Relaxed structures from a DFT study of a vacancy of Ga in GaN (P63mc)

They can include metastable forms and reference structures, such as a clean host or a free molecule. Learned potentials proposed many of the starting structures, and made any amorphous part.

A periodic cell (Ga149N150, charge +1), relaxed in DD-r2SCAN (18.4% exact exchange):
299
Lattice="15.8551 0 0 -7.9275 13.7309 0 0 0 15.4707" pbc="T T T"
Ga -0.003 1.824 0.008
Ga 3.173 1.823 0.009
Ga 6.345 1.829 0.002
Ga 9.513 1.83 0
Ga 12.681 1.829 0.002
Ga -1.594 4.579 0.008
Ga 1.585 4.577 0
Ga 4.764 4.578 0.009
Ga 7.93 4.578 0.002
Ga 11.095 4.578 0.002
Ga -3.177 7.326 0.003
Ga -0.006 7.33 0.009
Ga 3.176 7.33 0.009
Ga 6.347 7.326 0.004
Ga 9.512 7.324 0.001
Ga -4.758 10.069 0.001
Ga -1.589 10.072 0.002
Ga 1.585 10.073 0.002
Ga 4.758 10.072 0.002
Ga 7.928 10.069 0.001
Ga -6.343 12.81 0.003
Ga -3.171 12.812 0.002
Ga 0 12.816 0
Ga 3.17 12.816 0
Ga 6.341 12.813 0.002
N -0.001 1.83 1.948
N 3.171 1.83 1.949
N 6.342 1.83 1.944
N 9.512 1.831 1.944
N 12.683 1.83 1.944
N -1.587 4.577 1.948
N 1.585 4.577 1.944
N 4.757 4.577 1.949
N 7.928 4.577 1.945
N 11.097 4.578 1.944
N -3.174 7.324 1.945
N -0.001 7.324 1.949
N 3.171 7.324 1.949
N 6.343 7.324 1.945
N 9.512 7.323 1.944
N -4.758 10.069 1.944
N -1.587 10.07 1.945
N 1.585 10.07 1.944
N 4.757 10.07 1.945
N 7.927 10.069 1.944
N -6.343 12.813 1.945
N -3.172 12.815 1.945
N -0.001 12.816 1.944
N 3.17 12.816 1.944
N 6.341 12.815 1.944
Ga 1.585 0.911 2.576
Ga 4.76 0.913 2.578
Ga 7.928 0.915 2.578
Ga 11.097 0.915 2.578
Ga 14.265 0.913 2.577
Ga -0.002 3.661 2.576
Ga 3.172 3.661 2.577
Ga 6.345 3.66 2.578
Ga 9.512 3.661 2.578
Ga 12.679 3.66 2.577
Ga -1.59 6.41 2.576
Ga 1.585 6.409 2.577
Ga 4.76 6.41 2.576
Ga 7.928 6.408 2.579
Ga 11.096 6.408 2.578
Ga -3.173 9.155 2.578
Ga -0.001 9.158 2.578
Ga 3.171 9.158 2.578
Ga 6.342 9.155 2.579
Ga 9.512 9.154 2.578
Ga -4.757 11.899 2.578
Ga -1.586 11.901 2.578
Ga 1.585 11.902 2.578
Ga 4.755 11.901 2.578
Ga 7.926 11.899 2.578
N 1.585 0.911 4.518
N 4.759 0.914 4.521
N 7.927 0.915 4.523
N 11.098 0.915 4.523
N 14.266 0.914 4.521
N -0.002 3.661 4.525
N 3.171 3.661 4.525
N 6.344 3.66 4.521
N 9.512 3.661 4.523
N 12.68 3.66 4.521
N -1.59 6.41 4.518
N 1.585 6.409 4.525
N 4.759 6.409 4.519
N 7.927 6.408 4.523
N 11.097 6.408 4.523
N -3.172 9.155 4.523
N -0.001 9.157 4.521
N 3.17 9.157 4.521
N 6.341 9.154 4.523
N 9.512 9.154 4.522
N -4.757 11.9 4.523
N -1.586 11.9 4.523
N 1.585 11.9 4.523
N 4.755 11.9 4.523
N 7.926 11.9 4.523
Ga -0.002 1.822 5.143
Ga 3.171 1.822 5.143
Ga -1.594 4.58 5.143
Ga 1.585 4.577 5.137
Ga 4.763 4.58 5.144
Ga -0.007 7.328 5.143
Ga 3.176 7.328 5.144
Ga 6.343 1.83 5.155
Ga 9.512 1.83 5.155
Ga 12.682 1.83 5.155
Ga 7.929 4.577 5.154
Ga 11.096 4.577 5.154
Ga -3.175 7.325 5.154
Ga 6.344 7.325 5.154
Ga 9.512 7.324 5.155
Ga -4.758 10.069 5.155
Ga -1.588 10.071 5.154
Ga 1.585 10.071 5.155
Ga 4.757 10.071 5.154
Ga 7.927 10.069 5.155
Ga -6.343 12.811 5.154
Ga -3.171 12.813 5.154
Ga 0 12.816 5.155
Ga 3.17 12.816 5.155
Ga 6.341 12.813 5.154
N 0.001 1.824 7.088
N 3.168 1.824 7.089
N 6.34 1.831 7.102
N 9.512 1.83 7.101
N 12.685 1.832 7.102
N -1.592 4.582 7.088
N 1.584 4.576 7.109
N 4.76 4.581 7.09
N 7.927 4.577 7.1
N 11.097 4.578 7.1
N -3.174 7.324 7.101
N -0.008 7.325 7.089
N 3.176 7.324 7.09
N 6.342 7.324 7.101
N 9.512 7.324 7.1
N -4.758 10.069 7.1
N -1.587 10.069 7.1
N 1.585 10.068 7.102
N 4.756 10.069 7.1
N 7.927 10.069 7.1
N -6.343 12.813 7.101
N -3.172 12.814 7.1
N -0.001 12.816 7.101
N 3.17 12.816 7.101
N 6.341 12.814 7.1
Ga 1.585 0.91 7.725
Ga 4.757 0.912 7.729
Ga 7.928 0.915 7.733
Ga 11.097 0.915 7.732
Ga 14.268 0.912 7.728
Ga -0.005 3.659 7.677
Ga 3.173 3.659 7.679
Ga 6.344 3.662 7.729
Ga 9.512 3.66 7.73
Ga 12.68 3.662 7.728
Ga -1.591 6.41 7.725
Ga 1.584 6.411 7.679
Ga 4.76 6.41 7.726
Ga 7.929 6.408 7.732
Ga 11.095 6.408 7.731
Ga -3.173 9.156 7.731
Ga -0.003 9.157 7.729
Ga 3.172 9.156 7.729
Ga 6.342 9.155 7.731
Ga 9.512 9.154 7.732
Ga -4.757 11.898 7.731
Ga -1.585 11.901 7.73
Ga 1.585 11.901 7.733
Ga 4.755 11.9 7.73
Ga 7.926 11.898 7.731
N -0.203 3.545 9.602
N 3.372 3.543 9.605
N 1.583 6.642 9.605
N 1.585 0.903 9.678
N 4.761 0.907 9.678
N 7.927 0.915 9.678
N 11.098 0.916 9.678
N 14.265 0.908 9.678
N 6.349 3.661 9.678
N 9.512 3.659 9.676
N 12.675 3.662 9.678
N -1.596 6.414 9.678
N 4.765 6.413 9.678
N 7.929 6.407 9.678
N 11.095 6.408 9.678
N -3.173 9.156 9.678
N -0.006 9.163 9.678
N 3.174 9.161 9.678
N 6.342 9.156 9.678
N 9.512 9.154 9.678
N -4.756 11.898 9.678
N -1.584 11.901 9.676
N 1.585 11.9 9.678
N 4.754 11.901 9.676
N 7.925 11.898 9.678
Ga 0.007 1.773 10.337
Ga 3.165 1.771 10.338
Ga 6.345 1.828 10.313
Ga 9.512 1.829 10.312
Ga 12.68 1.829 10.313
Ga -1.632 4.612 10.337
Ga 4.802 4.611 10.339
Ga 7.937 4.579 10.313
Ga 11.087 4.58 10.313
Ga -3.188 7.333 10.315
Ga -0.055 7.348 10.338
Ga 3.223 7.346 10.339
Ga 6.357 7.332 10.315
Ga 9.512 7.326 10.313
Ga -4.76 10.068 10.313
Ga -1.594 10.078 10.313
Ga 1.584 10.074 10.313
Ga 4.763 10.077 10.313
Ga 7.929 10.068 10.313
Ga -6.343 12.797 10.315
Ga -3.168 12.805 10.313
Ga 0.001 12.816 10.312
Ga 3.169 12.816 10.312
Ga 6.338 12.805 10.313
N 0 1.82 12.265
N 3.171 1.819 12.266
N 6.341 1.831 12.258
N 9.513 1.831 12.256
N 12.684 1.831 12.257
N -1.595 4.583 12.265
N 4.766 4.583 12.266
N 7.93 4.579 12.257
N 11.095 4.579 12.256
N -3.172 7.324 12.259
N -0.01 7.329 12.266
N 3.18 7.329 12.266
N 6.342 7.324 12.259
N 9.512 7.324 12.257
N -4.758 10.069 12.257
N -1.589 10.071 12.257
N 1.585 10.069 12.258
N 4.759 10.071 12.257
N 7.928 10.069 12.257
N -6.343 12.815 12.259
N -3.172 12.812 12.257
N -0.001 12.815 12.256
N 3.171 12.815 12.256
N 6.342 12.812 12.256
N 1.587 4.578 12.501
Ga 1.585 0.905 12.91
Ga 4.767 0.904 12.899
Ga 7.93 0.914 12.892
Ga 11.095 0.914 12.892
Ga 14.258 0.904 12.898
Ga -0.051 3.632 12.903
Ga 3.223 3.631 12.906
Ga 6.357 3.658 12.899
Ga 9.513 3.66 12.894
Ga 12.668 3.658 12.898
Ga -1.595 6.413 12.91
Ga 4.765 6.413 12.911
Ga 7.93 6.409 12.894
Ga 11.095 6.409 12.894
Ga 1.585 6.469 12.906
Ga -3.175 9.156 12.894
Ga -0.005 9.17 12.899
Ga 3.175 9.17 12.899
Ga 6.344 9.156 12.894
Ga 9.512 9.154 12.893
Ga -4.757 11.897 12.894
Ga -1.585 11.901 12.894
Ga 1.585 11.903 12.892
Ga 4.755 11.901 12.894
Ga 7.926 11.897 12.894
N 1.585 0.914 14.845
N 4.757 0.914 14.838
N 7.927 0.915 14.835
N 11.098 0.915 14.835
N 14.268 0.914 14.838
N -0.006 3.658 14.843
N 3.178 3.658 14.845
N 6.343 3.661 14.839
N 9.513 3.661 14.836
N 12.682 3.662 14.838
N -1.587 6.409 14.845
N 1.585 6.416 14.845
N 4.757 6.408 14.846
N 7.927 6.408 14.837
N 11.097 6.408 14.836
N -3.172 9.154 14.837
N -0.001 9.156 14.838
N 3.171 9.156 14.839
N 6.341 9.154 14.837
N 9.512 9.154 14.836
N -4.757 11.9 14.837
N -1.586 11.9 14.836
N 1.585 11.901 14.835
N 4.756 11.901 14.836
N 7.927 11.9 14.836

A periodic cell (Ga149N150, net moment 3 μB), relaxed in DD-r2SCAN (18.4% exact exchange):
299
Lattice="15.8551 0 0 -7.9275 13.7309 0 0 0 15.4707" pbc="T T T"
Ga 6.345 1.833 0
Ga 9.508 1.833 0
Ga 3.18 1.855 0.014
Ga 12.674 1.855 0.014
Ga -1.612 4.573 0.014
Ga 1.61 4.573 0.014
Ga 4.764 4.582 0
Ga 7.927 4.578 0
Ga 11.09 4.582 0
Ga -3.175 7.326 0
Ga 3.174 7.326 0
Ga 6.343 7.323 0
Ga 9.511 7.323 0
Ga -4.757 10.065 0
Ga 4.755 10.065 0
Ga 7.927 10.06 0
Ga -6.359 12.795 0.014
Ga 6.358 12.796 0.014
N 3.181 1.836 1.949
N 6.344 1.832 1.945
N 9.509 1.832 1.945
N 12.672 1.836 1.949
N -1.596 4.584 1.949
N 1.595 4.584 1.949
N 4.758 4.578 1.946
N 7.927 4.578 1.945
N 11.096 4.578 1.946
N -3.175 7.325 1.945
N -0.001 7.323 1.944
N 3.173 7.325 1.945
N 6.342 7.323 1.945
N 9.512 7.323 1.945
N -4.757 10.066 1.945
N -1.586 10.069 1.944
N 1.585 10.069 1.944
N 4.756 10.066 1.945
N 7.927 10.067 1.946
N -6.342 12.804 1.949
N -3.172 12.816 1.944
N -0.001 12.816 1.944
N 3.17 12.816 1.944
N 6.34 12.804 1.949
N -0.001 1.831 2.125
Ga 1.61 0.901 2.562
Ga 4.764 0.914 2.579
Ga 7.927 0.915 2.579
Ga 11.09 0.914 2.579
Ga 14.243 0.901 2.562
Ga -0.001 3.691 2.562
Ga 3.174 3.664 2.587
Ga 6.343 3.662 2.579
Ga 9.511 3.662 2.579
Ga 12.68 3.664 2.587
Ga -1.589 6.415 2.579
Ga 1.588 6.415 2.579
Ga 4.757 6.409 2.579
Ga 7.927 6.408 2.579
Ga 11.097 6.409 2.579
Ga -3.171 9.154 2.579
Ga -0.001 9.155 2.577
Ga 3.17 9.154 2.579
Ga 6.341 9.152 2.579
Ga 9.512 9.152 2.579
Ga -4.752 11.894 2.579
Ga -1.585 11.9 2.577
Ga 1.584 11.9 2.577
Ga 4.751 11.894 2.579
Ga 7.927 11.896 2.587
N 1.592 0.911 4.519
N 4.759 0.915 4.523
N 7.927 0.915 4.523
N 11.095 0.915 4.523
N 14.261 0.911 4.519
N -0.001 3.67 4.519
N 3.172 3.663 4.527
N 6.342 3.662 4.523
N 9.512 3.662 4.523
N 12.682 3.663 4.527
N -1.587 6.411 4.523
N 1.586 6.411 4.523
N 4.756 6.408 4.523
N 7.927 6.408 4.524
N 11.097 6.408 4.523
N -3.171 9.154 4.523
N -0.001 9.155 4.522
N 3.17 9.154 4.523
N 6.341 9.153 4.523
N 9.513 9.153 4.523
N -4.755 11.898 4.523
N -1.586 11.9 4.522
N 1.584 11.9 4.522
N 4.754 11.898 4.523
N 7.927 11.898 4.527
Ga -0.001 1.831 5.137
Ga 3.173 1.83 5.156
Ga 6.343 1.831 5.157
Ga 9.511 1.831 5.157
Ga 12.681 1.83 5.156
Ga -1.587 4.58 5.156
Ga 1.586 4.58 5.156
Ga 4.758 4.578 5.158
Ga 7.927 4.577 5.158
Ga 11.096 4.578 5.158
Ga -3.172 7.324 5.157
Ga -0.001 7.325 5.156
Ga 3.171 7.324 5.157
Ga 6.342 7.323 5.158
Ga 9.512 7.323 5.158
Ga -4.757 10.068 5.157
Ga -1.586 10.07 5.157
Ga 1.584 10.07 5.157
Ga 4.755 10.068 5.157
Ga 7.927 10.067 5.158
Ga -6.341 12.814 5.156
Ga -3.17 12.815 5.156
Ga -0.001 12.815 5.157
Ga 3.169 12.815 5.156
Ga 6.339 12.814 5.156
N -0.001 1.831 7.089
N 3.172 1.831 7.099
N 6.342 1.831 7.101
N 9.512 1.831 7.101
N 12.682 1.831 7.099
N -1.587 4.578 7.099
N 1.586 4.578 7.099
N 4.758 4.578 7.101
N 7.927 4.577 7.102
N 11.096 4.578 7.101
N -3.172 7.324 7.101
N -0.001 7.324 7.1
N 3.171 7.324 7.101
N 6.341 7.323 7.102
N 9.512 7.323 7.102
N -4.757 10.069 7.101
N -1.586 10.069 7.102
N 1.585 10.069 7.102
N 4.756 10.069 7.101
N 7.927 10.068 7.101
N -6.342 12.814 7.099
N -3.171 12.815 7.1
N -0.001 12.815 7.102
N 3.17 12.815 7.1
N 6.341 12.814 7.099
Ga 1.584 0.916 7.727
Ga 4.757 0.915 7.734
Ga 7.927 0.915 7.736
Ga 11.097 0.915 7.734
Ga 14.27 0.916 7.727
Ga -0.001 3.661 7.727
Ga 3.171 3.662 7.731
Ga 6.342 3.662 7.736
Ga 9.512 3.662 7.735
Ga 12.682 3.662 7.731
Ga -1.586 6.409 7.734
Ga 1.585 6.409 7.734
Ga 4.756 6.408 7.735
Ga 7.927 6.408 7.735
Ga 11.098 6.408 7.735
Ga -3.171 9.154 7.736
Ga -0.001 9.154 7.736
Ga 3.17 9.154 7.736
Ga 6.341 9.154 7.735
Ga 9.513 9.154 7.735
Ga -4.756 11.9 7.734
Ga -1.586 11.9 7.736
Ga 1.585 11.9 7.736
Ga 4.755 11.9 7.734
Ga 7.927 11.899 7.731
N 1.585 0.915 9.672
N 4.757 0.915 9.678
N 7.927 0.915 9.68
N 11.097 0.915 9.678
N 14.268 0.915 9.672
N -0.001 3.662 9.672
N 3.172 3.662 9.674
N 6.342 3.661 9.68
N 9.512 3.661 9.68
N 12.682 3.662 9.674
N -1.586 6.409 9.678
N 1.585 6.409 9.678
N 4.756 6.408 9.68
N 7.927 6.408 9.68
N 11.098 6.408 9.68
N -3.172 9.154 9.68
N -0.001 9.154 9.681
N 3.17 9.154 9.68
N 6.341 9.154 9.68
N 9.513 9.154 9.68
N -4.756 11.9 9.678
N -1.586 11.9 9.681
N 1.585 11.9 9.681
N 4.755 11.9 9.678
N 7.927 11.899 9.674
Ga -0.001 1.831 10.297
Ga 3.171 1.832 10.306
Ga 6.341 1.831 10.314
Ga 9.513 1.831 10.314
Ga 12.682 1.832 10.306
Ga -1.588 4.577 10.306
Ga 1.586 4.577 10.306
Ga 4.756 4.577 10.312
Ga 7.927 4.577 10.313
Ga 11.098 4.577 10.312
Ga -3.171 7.323 10.314
Ga -0.001 7.323 10.314
Ga 3.17 7.323 10.314
Ga 6.341 7.323 10.313
Ga 9.512 7.323 10.313
Ga -4.757 10.07 10.314
Ga -1.586 10.069 10.314
Ga 1.585 10.069 10.314
Ga 4.756 10.07 10.314
Ga 7.927 10.069 10.312
Ga -6.343 12.814 10.306
Ga -3.172 12.816 10.314
Ga -0.001 12.815 10.314
Ga 3.171 12.816 10.314
Ga 6.342 12.814 10.306
N -0.001 1.831 12.246
N 3.17 1.834 12.248
N 12.684 1.834 12.248
N -1.589 4.575 12.248
N 1.588 4.575 12.248
N -6.346 12.814 12.248
N 6.345 12.814 12.248
N 6.34 1.831 12.258
N 9.513 1.831 12.258
N 4.757 4.578 12.257
N 7.927 4.577 12.258
N 11.097 4.578 12.257
N -3.171 7.322 12.258
N -0.001 7.321 12.26
N 3.17 7.322 12.258
N 6.342 7.323 12.258
N 9.512 7.323 12.258
N -4.758 10.07 12.258
N -1.586 10.07 12.259
N 1.585 10.07 12.259
N 4.756 10.07 12.258
N 7.927 10.068 12.257
N -3.174 12.817 12.26
N -0.001 12.815 12.259
N 3.173 12.817 12.26
Ga 1.574 0.922 12.875
Ga 4.751 0.918 12.892
Ga 7.927 0.916 12.89
Ga 11.103 0.918 12.892
Ga 14.28 0.922 12.875
Ga -0.001 3.649 12.875
Ga 3.17 3.662 12.887
Ga 6.342 3.662 12.891
Ga 9.512 3.662 12.891
Ga 12.683 3.662 12.887
Ga -1.586 6.402 12.892
Ga 1.585 6.402 12.892
Ga 4.756 6.408 12.891
Ga 7.927 6.408 12.891
Ga 11.098 6.408 12.891
Ga -3.172 9.154 12.89
Ga -0.001 9.152 12.892
Ga 3.17 9.154 12.89
Ga 6.341 9.154 12.891
Ga 9.513 9.154 12.891
Ga -4.762 11.903 12.892
Ga -1.588 11.901 12.892
Ga 1.586 11.901 12.892
Ga 4.76 11.903 12.892
Ga 7.927 11.9 12.887
N 1.735 0.829 14.78
N 14.119 0.829 14.78
N 4.762 0.919 14.838
N 7.927 0.915 14.836
N 11.092 0.919 14.838
N 3.182 3.668 14.834
N 6.344 3.663 14.836
N 9.51 3.663 14.836
N 12.672 3.668 14.834
N -0.001 3.835 14.78
N -1.592 6.411 14.838
N 1.591 6.411 14.838
N 4.758 6.41 14.836
N 7.927 6.408 14.836
N 11.096 6.41 14.836
N -3.171 9.154 14.836
N -0.001 9.153 14.837
N 3.17 9.154 14.836
N 6.341 9.151 14.836
N 9.513 9.151 14.836
N -4.758 11.893 14.838
N -1.587 11.901 14.837
N 1.586 11.901 14.837
N 4.756 11.893 14.838
N 7.927 11.887 14.834
Ga -0.001 7.319 15.468
Ga -1.586 10.07 15.469
Ga 1.585 10.07 15.469
Ga -3.176 12.818 15.468
Ga -0.001 12.815 15.469
Ga 3.174 12.818 15.468

A periodic cell (Ga149N150, charge -1, net moment 2 μB), relaxed in DD-r2SCAN (18.4% exact exchange):
299
Lattice="15.8551 0 0 -7.9275 13.7309 0 0 0 15.4707" pbc="T T T"
Ga -0.001 1.829 0.002
Ga 3.172 1.828 0.001
Ga 6.343 1.829 -0.001
Ga 9.511 1.829 -0.001
Ga 12.681 1.828 0.001
Ga -1.591 4.579 0.002
Ga 1.589 4.579 0.002
Ga 4.757 4.577 0
Ga 7.927 4.577 0
Ga 11.097 4.577 0
Ga 6.342 7.324 -0.001
Ga 9.512 7.324 -0.001
Ga 7.927 10.069 -0.001
Ga -6.342 12.814 0
Ga 6.34 12.814 0
N -0.001 1.826 1.947
N 3.171 1.829 1.947
N 6.342 1.831 1.945
N 9.512 1.831 1.945
N 12.683 1.829 1.947
N -1.588 4.571 1.949
N 1.587 4.571 1.949
N 4.758 4.576 1.945
N 7.927 4.577 1.946
N 11.096 4.576 1.945
N -3.177 7.324 1.945
N -0.001 7.322 1.923
N 3.176 7.324 1.945
N 6.343 7.324 1.945
N 9.51 7.324 1.945
N -4.761 10.072 1.942
N -1.589 10.072 1.937
N 1.588 10.072 1.937
N 4.759 10.072 1.942
N 7.927 10.07 1.945
N -6.343 12.815 1.946
N -3.173 12.817 1.942
N -0.001 12.817 1.938
N 3.171 12.817 1.942
N 6.342 12.815 1.946
Ga 1.585 0.915 2.579
Ga 4.757 0.914 2.578
Ga 7.927 0.913 2.578
Ga 11.097 0.914 2.578
Ga 14.268 0.915 2.579
Ga -0.001 3.66 2.574
Ga 3.172 3.661 2.577
Ga 6.342 3.661 2.579
Ga 9.512 3.661 2.579
Ga 12.682 3.661 2.578
Ga -1.582 6.411 2.561
Ga 1.581 6.411 2.561
Ga 4.756 6.408 2.576
Ga 7.927 6.409 2.579
Ga 11.097 6.408 2.576
Ga -3.171 9.157 2.569
Ga -0.001 9.151 2.556
Ga 3.17 9.157 2.569
Ga 6.341 9.155 2.578
Ga 9.513 9.155 2.578
Ga -4.756 11.9 2.577
Ga -1.585 11.899 2.572
Ga 1.584 11.899 2.572
Ga 4.754 11.9 2.577
Ga 7.927 11.9 2.579
N 1.585 0.916 4.524
N 4.756 0.916 4.523
N 7.927 0.916 4.523
N 11.097 0.916 4.523
N 14.268 0.916 4.524
N -0.001 3.658 4.518
N 3.174 3.661 4.522
N 6.342 3.662 4.525
N 9.512 3.662 4.525
N 12.68 3.661 4.522
N -1.587 6.409 4.511
N 1.586 6.409 4.511
N 4.76 6.407 4.52
N 7.927 6.408 4.524
N 11.094 6.407 4.52
N -3.175 9.157 4.511
N -0.001 9.157 4.503
N 3.174 9.157 4.511
N 6.342 9.155 4.523
N 9.512 9.155 4.523
N -4.757 11.902 4.521
N -1.586 11.904 4.514
N 1.584 11.904 4.514
N 4.756 11.902 4.521
N 7.927 11.901 4.524
Ga -1.586 4.578 5.143
Ga 1.584 4.578 5.143
Ga -3.174 7.329 5.141
Ga -0.001 7.332 5.137
Ga 3.172 7.329 5.141
Ga -1.585 10.07 5.148
Ga 1.584 10.07 5.148
Ga -0.001 1.831 5.158
Ga 3.172 1.831 5.158
Ga 6.342 1.83 5.158
Ga 9.512 1.83 5.158
Ga 12.682 1.831 5.158
Ga 4.756 4.579 5.159
Ga 7.927 4.578 5.159
Ga 11.098 4.579 5.159
Ga 6.341 7.325 5.158
Ga 9.513 7.325 5.158
Ga -4.755 10.07 5.156
Ga 4.754 10.07 5.156
Ga 7.927 10.07 5.158
Ga -6.341 12.816 5.158
Ga -3.168 12.814 5.158
Ga -0.001 12.812 5.158
Ga 3.167 12.814 5.158
Ga 6.34 12.816 5.158
N -0.001 1.832 7.103
N 3.17 1.834 7.102
N 6.342 1.832 7.102
N 9.512 1.832 7.102
N 12.684 1.834 7.102
N -1.584 4.576 7.086
N 1.582 4.576 7.086
N 4.754 4.58 7.104
N 7.927 4.578 7.103
N 11.1 4.58 7.104
N -3.176 7.33 7.082
N -0.001 7.333 7.082
N 3.174 7.33 7.082
N 6.341 7.325 7.102
N 9.512 7.325 7.102
N -4.76 10.072 7.099
N -1.596 10.072 7.075
N 1.594 10.072 7.075
N 4.759 10.072 7.099
N 7.927 10.071 7.102
N -6.343 12.818 7.102
N -3.172 12.818 7.099
N -0.001 12.813 7.1
N 3.17 12.818 7.099
N 6.342 12.818 7.102
Ga 1.586 0.917 7.736
Ga 4.756 0.914 7.737
Ga 7.927 0.91 7.738
Ga 11.097 0.914 7.737
Ga 14.268 0.917 7.736
Ga -0.001 3.667 7.73
Ga 3.165 3.666 7.736
Ga 6.34 3.663 7.738
Ga 9.514 3.663 7.738
Ga 12.688 3.666 7.736
Ga -1.574 6.424 7.686
Ga 1.572 6.424 7.686
Ga 4.75 6.414 7.736
Ga 7.927 6.41 7.736
Ga 11.104 6.414 7.736
Ga -3.164 9.16 7.731
Ga 3.163 9.16 7.731
Ga 6.339 9.157 7.737
Ga 9.514 9.157 7.737
Ga -4.755 11.902 7.735
Ga -1.585 11.889 7.744
Ga 1.584 11.889 7.744
Ga 4.753 11.902 7.735
Ga 7.927 11.902 7.736
Ga -0.001 9.168 7.775
N -1.794 6.285 9.592
N 1.793 6.285 9.592
N -0.001 9.266 9.622
N 1.585 0.915 9.681
N 4.753 0.922 9.68
N 7.927 0.918 9.68
N 11.1 0.922 9.68
N 14.269 0.915 9.681
N -0.001 3.652 9.678
N 3.171 3.656 9.682
N 6.34 3.665 9.682
N 9.514 3.665 9.682
N 12.683 3.656 9.682
N 4.762 6.414 9.681
N 7.927 6.409 9.68
N 11.092 6.414 9.681
N -3.179 9.166 9.673
N 3.177 9.166 9.673
N 6.342 9.158 9.681
N 9.511 9.158 9.681
N -4.762 11.906 9.679
N -1.603 11.918 9.681
N 1.602 11.918 9.681
N 4.76 11.906 9.679
N 7.927 11.903 9.68
Ga -0.001 1.822 10.318
Ga 3.173 1.827 10.317
Ga 6.342 1.83 10.313
Ga 9.511 1.83 10.313
Ga 12.681 1.827 10.317
Ga -1.573 4.541 10.349
Ga 1.571 4.541 10.349
Ga 4.753 4.583 10.315
Ga 7.927 4.578 10.314
Ga 11.101 4.583 10.315
Ga 6.344 7.328 10.316
Ga 9.509 7.328 10.316
Ga -3.189 7.366 10.34
Ga 3.188 7.366 10.34
Ga -1.544 10.04 10.301
Ga 1.542 10.04 10.301
Ga -4.752 10.077 10.313
Ga 4.751 10.077 10.313
Ga 7.927 10.072 10.315
Ga -6.342 12.815 10.315
Ga -3.17 12.817 10.315
Ga -0.001 12.802 10.303
Ga 3.168 12.817 10.315
Ga 6.341 12.815 10.315
N -0.001 1.828 12.262
N 3.172 1.828 12.262
N 6.341 1.832 12.259
N 9.512 1.832 12.259
N 12.682 1.828 12.262
N -1.59 4.562 12.272
N 1.588 4.562 12.272
N 4.757 4.577 12.26
N 7.927 4.578 12.259
N 11.097 4.577 12.26
N -3.178 7.324 12.266
N 3.177 7.324 12.266
N 6.343 7.323 12.26
N 9.511 7.323 12.26
N -4.758 10.07 12.259
N -1.59 10.071 12.255
N 1.588 10.071 12.255
N 4.757 10.07 12.259
N 7.927 10.07 12.26
N -6.343 12.816 12.26
N -3.174 12.818 12.261
N -0.001 12.817 12.254
N 3.172 12.818 12.261
N 6.342 12.816 12.26
N -0.001 7.296 12.37
Ga -0.001 9.099 12.835
Ga 1.586 0.915 12.894
Ga 4.758 0.912 12.893
Ga 7.927 0.91 12.887
Ga 11.096 0.912 12.893
Ga 14.268 0.915 12.894
Ga -0.001 3.663 12.907
Ga 3.173 3.661 12.899
Ga 6.341 3.661 12.892
Ga 9.512 3.661 12.892
Ga 12.681 3.661 12.899
Ga -1.552 6.423 12.874
Ga 1.551 6.423 12.874
Ga 4.752 6.409 12.895
Ga 7.927 6.409 12.893
Ga 11.101 6.409 12.895
Ga -3.159 9.157 12.89
Ga 3.158 9.157 12.89
Ga 6.339 9.155 12.891
Ga 9.515 9.155 12.891
Ga -4.754 11.899 12.891
Ga -1.582 11.888 12.881
Ga 1.581 11.888 12.881
Ga 4.753 11.899 12.891
Ga 7.927 11.9 12.893
N 1.585 0.914 14.839
N 4.757 0.915 14.838
N 7.927 0.916 14.835
N 11.097 0.915 14.838
N 14.268 0.914 14.839
N -0.001 3.658 14.848
N 3.175 3.655 14.842
N 6.343 3.661 14.837
N 9.511 3.661 14.837
N 12.678 3.655 14.842
N 4.763 6.406 14.839
N 7.927 6.407 14.838
N 11.091 6.406 14.839
N -3.175 9.154 14.838
N -0.001 9.167 14.833
N 3.173 9.154 14.838
N 6.343 9.154 14.837
N 9.511 9.154 14.837
N -4.759 11.901 14.837
N -1.588 11.904 14.832
N 1.587 11.904 14.832
N 4.757 11.901 14.837
N 7.927 11.9 14.838
N -1.607 6.393 14.852
N 1.606 6.393 14.852
Ga -0.001 7.322 15.419
Ga -3.171 7.32 15.467
Ga 3.17 7.32 15.467
Ga -4.755 10.068 15.467
Ga -1.578 10.067 15.457
Ga 1.576 10.067 15.457
Ga 4.753 10.068 15.467
Ga -3.169 12.813 15.466
Ga -0.001 12.812 15.462
Ga 3.167 12.813 15.466
